Relaxed crystal structures

ZrIrSn (P-62m), relaxed in PBE:
{"group": "P-62m", "cell": {"a": 7.366, "c": 3.742}, "sites": [["Zr", "3f", 0.3951, 0, 0], ["Ir", "1a", 0, 0, 0], ["Ir", "2d", "1/3", "2/3", 0.5], ["Sn", "3g", 0.7328, 0, 0.5]]}
